Relaxed structures: Hg0.4375Cd0.5625S0.375Se0.625/In0.8125Al0.1875As on Zn0.0625Cd0.9375Se(110)

Each layer is strained to the substrate's lattice, and an alloy is one quasirandom cell.

Bulk Hg0.4375Cd0.5625S0.375Se0.625, strained in its (110) plane (9 Cd, 7 Hg, 6 S and 10 Se atoms), relaxed in r2SCAN+rVV10:
32
Lattice="8.6069 0 0 0 12.172 0 0 0 8.4712" pbc="T T T"
Cd 0.006 0.01 1.129
Se 2.147 4.615 1.099
Se 6.467 4.618 1.1
Hg 0.005 6.22 1.061
Cd 4.307 6.156 1.125
Se 2.132 10.616 1.077
Se 6.474 10.632 1.102
Cd 4.297 12.126 1.071
S 0.002 1.5 3.19
Se 4.304 1.504 3.208
Cd 2.087 2.965 3.177
Cd 6.522 2.965 3.176
S 0.003 7.686 3.193
S 4.304 7.678 3.174
Cd 2.155 9.07 3.231
Cd 6.455 9.059 3.238
Hg 4.303 6.117 5.225
Hg 0.003 12.078 5.232
Se 2.126 4.595 5.26
Se 6.481 4.597 5.259
Hg 0 6.197 5.295
S 2.148 10.618 5.264
S 6.461 10.629 5.252
Cd 4.302 12.012 5.278
Cd 2.084 9.15 7.345
Se 0 1.475 7.398
Se 4.305 1.461 7.38
Hg 2.16 3.047 7.419
Hg 6.449 3.05 7.419
S 0.006 7.671 7.399
Se 4.285 7.657 7.406
Hg 6.504 9.15 7.358

A superlattice of the two layers (6 Al, 32 As, 18 Cd, 14 Hg, 26 In, 12 S and 20 Se atoms), relaxed in r2SCAN:
128
Lattice="8.6069 0 0 0 12.172 0 0 0 33.7705" pbc="T T T"
Cd 4.322 0.042 0.901
Hg 0.011 6.211 0.905
Cd 8.581 0.058 0.963
Se 6.457 4.421 0.96
Cd 4.307 6.064 1.026
Se 2.136 4.499 1.134
Se 2.151 10.629 1.089
Se 6.45 10.59 1.113
Cd 6.523 2.803 3.115
S 4.305 7.538 3.119
S 8.602 1.338 3.183
Se 4.298 1.363 3.197
Cd 2.073 2.8 3.195
S 8.606 7.534 3.175
Cd 2.144 8.932 3.18
Cd 6.462 8.917 3.213
Se 2.121 4.462 5.245
Se 6.484 4.462 5.178
Hg 4.301 5.977 5.184
S 2.147 10.458 5.231
S 6.456 10.474 5.231
Hg 0.001 11.917 5.228
Hg 0 6.073 5.295
Cd 4.298 11.857 5.254
Cd 2.093 9.001 7.325
Hg 6.496 9.008 7.349
Se 4.308 1.312 7.357
Se 8.605 1.337 7.371
Hg 2.166 2.901 7.4
Hg 6.444 2.919 7.352
S 0.005 7.532 7.397
Se 4.286 7.5 7.377
Se 6.466 4.46 9.532
Hg 0.004 6.065 9.524
Se 2.134 10.474 9.524
Cd 4.299 11.99 9.534
Se 2.149 4.464 9.554
Cd 4.31 6.007 9.576
Se 6.471 10.487 9.56
Cd 0.004 12.039 9.573
S 0.001 1.349 11.64
Cd 2.087 2.812 11.631
Cd 6.522 2.817 11.623
S 4.302 7.52 11.634
Se 4.305 1.352 11.683
S 0.004 7.542 11.651
Cd 2.159 8.923 11.675
Cd 6.45 8.905 11.691
Se 2.123 4.438 13.713
Se 6.485 4.42 13.73
Hg 4.311 5.924 13.667
Hg 8.599 6.024 13.728
S 2.152 10.469 13.711
S 6.458 10.465 13.708
Hg 8.598 11.901 13.668
Cd 4.31 11.862 13.758
Se 0.002 1.399 15.795
Se 4.309 1.401 15.826
Se 4.32 7.587 15.816
S 8.594 7.564 15.84
Cd 2.083 9.079 15.857
Hg 2.151 3.06 16.032
Hg 6.527 9.238 16.01
Hg 6.464 3.066 16.077
In 0.049 0.033 18.049
As 2.15 4.681 18.01
In 0.005 6.204 17.978
In 4.3 6.171 18.035
As 2.153 10.649 17.958
In 4.265 0.014 18.057
As 6.459 4.688 18.053
As 6.463 10.753 18.055
As 0.009 1.697 20.091
As 0.007 7.761 20.115
As 4.302 1.571 20.195
In 2.194 3.176 20.158
In 6.421 3.164 20.195
As 4.306 7.636 20.244
In 6.42 9.226 20.178
In 2.197 9.264 20.181
Al 4.324 0.167 22.236
In 8.591 0.161 22.223
As 2.256 4.789 22.237
In 8.588 6.168 22.213
As 2.259 10.927 22.247
As 6.351 10.892 22.226
Al 4.321 6.175 22.251
As 6.351 4.7 22.357
As 4.409 1.67 24.221
As 4.305 7.66 24.226
As 8.503 1.779 24.304
In 2.184 3.156 24.303
Al 6.423 3.17 24.314
As 0 7.773 24.288
In 2.189 9.254 24.29
In 6.421 9.251 24.289
As 6.443 4.591 26.346
In 4.319 0.137 26.391
In 8.588 0.147 26.399
As 2.155 4.679 26.439
In 4.321 6.173 26.413
In 8.584 6.184 26.396
As 2.158 10.79 26.422
As 6.447 10.761 26.434
As 0.002 1.68 28.537
As 8.602 7.746 28.529
As 4.302 1.571 28.602
In 2.187 3.16 28.583
In 6.421 3.155 28.575
As 4.315 7.631 28.624
In 6.422 9.24 28.579
In 2.191 9.252 28.577
Al 4.321 0.169 30.631
Al 4.32 6.187 30.645
In 8.582 6.158 30.63
As 6.347 10.889 30.642
In 8.59 0.157 30.671
As 6.345 4.701 30.735
As 2.255 4.793 30.655
As 2.258 10.918 30.653
As 4.415 1.64 32.604
In 2.22 9.194 32.644
As 8.497 1.76 32.74
In 2.184 3.089 32.664
Al 6.42 3.127 32.669
As 4.299 7.587 32.659
As 8.6 7.793 32.669
In 6.377 9.191 32.652
